Relaxed structures: Fm-3m Pt(110) on Cmcm YSi(010)

3 cells of Pt(110) on 2 of YSi(010), with [001] along [001]; the film is strained by +2.5% and −2.5% in the plane and +0.5% along its normal. The learned potential PET-MAD placed the film on the substrate, for up to three pairs of terminations. DFT then relaxed up to 6 Å on each side of the interface, with the rest of the substrate held and the rest of the film rigid, and the same atoms of each slab alone.

The interface (Pt27Si12Y12), relaxed in r2SCAN+rVV10:
51
Lattice="3.8368 0 0 0 8.5524 0 0 0 40.32" pbc="T T F"
Y 2.869 0.006 7.079
Y 2.869 4.282 7.079
Si 0.952 2.142 7.681
Si 0.952 6.419 7.681
Si 2.872 2.14 9.258
Si 2.872 6.416 9.258
Y 0.956 0 9.966
Y 0.956 4.276 9.966
Y 2.878 2.138 12.26
Y 2.878 6.414 12.26
Si 0.959 0 12.94
Si 0.959 4.276 12.94
Si 2.878 0 14.535
Si 2.878 4.276 14.535
Y 0.959 2.138 15.215
Y 0.959 6.414 15.215
Y 2.874 4.339 17.486
Y 2.874 8.489 17.486
Si 0.955 2.138 18.04
Si 0.955 6.414 18.525
Si 2.872 2.138 19.518
Si 2.872 6.414 20.173
Y 0.953 0.226 20.584
Y 0.953 4.049 20.583
Pt 2.871 2.138 21.859
Pt 2.871 5.089 22.27
Pt 2.871 7.738 22.27
Pt 0.952 0.742 23.482
Pt 0.952 3.532 23.483
Pt 0.952 6.413 23.736
Pt 2.87 2.137 24.873
Pt 2.87 4.948 25.02
Pt 2.87 7.878 25.02
Pt 0.951 0.736 26.347
Pt 0.951 3.537 26.348
Pt 0.951 6.413 26.422
Pt 2.869 2.137 27.778
Pt 2.869 4.988 27.778
Pt 2.869 7.838 27.778
Pt 0.951 0.712 29.144
Pt 0.951 3.562 29.144
Pt 0.951 6.413 29.144
Pt 2.87 2.138 30.54
Pt 2.87 4.989 30.54
Pt 2.87 7.84 30.54
Pt 0.955 0.712 32.026
Pt 0.955 3.563 32.026
Pt 0.955 6.414 32.026
Pt 2.875 2.137 33.229
Pt 2.875 4.988 33.229
Pt 2.875 7.839 33.229

The strained slab of Fm-3m Pt(110) alone (Pt27), relaxed in r2SCAN+rVV10:
27
Lattice="3.8368 0 0 0 8.5524 0 0 0 24" pbc="T T F"
Pt 2.865 2.136 6.612
Pt 2.865 4.988 6.612
Pt 2.865 7.839 6.612
Pt 0.947 0.711 7.783
Pt 0.947 3.561 7.781
Pt 0.947 6.412 7.781
Pt 2.865 2.134 9.278
Pt 2.865 4.985 9.278
Pt 2.865 7.835 9.278
Pt 0.946 0.708 10.621
Pt 0.946 3.558 10.621
Pt 0.946 6.409 10.621
Pt 2.864 2.133 12.008
Pt 2.864 4.984 12.008
Pt 2.864 7.835 12.008
Pt 0.946 0.708 13.373
Pt 0.946 3.559 13.373
Pt 0.946 6.41 13.373
Pt 2.865 2.135 14.77
Pt 2.865 4.985 14.77
Pt 2.865 7.836 14.77
Pt 0.95 0.709 16.255
Pt 0.95 3.56 16.255
Pt 0.95 6.411 16.255
Pt 2.87 2.134 17.459
Pt 2.87 4.984 17.459
Pt 2.87 7.835 17.459
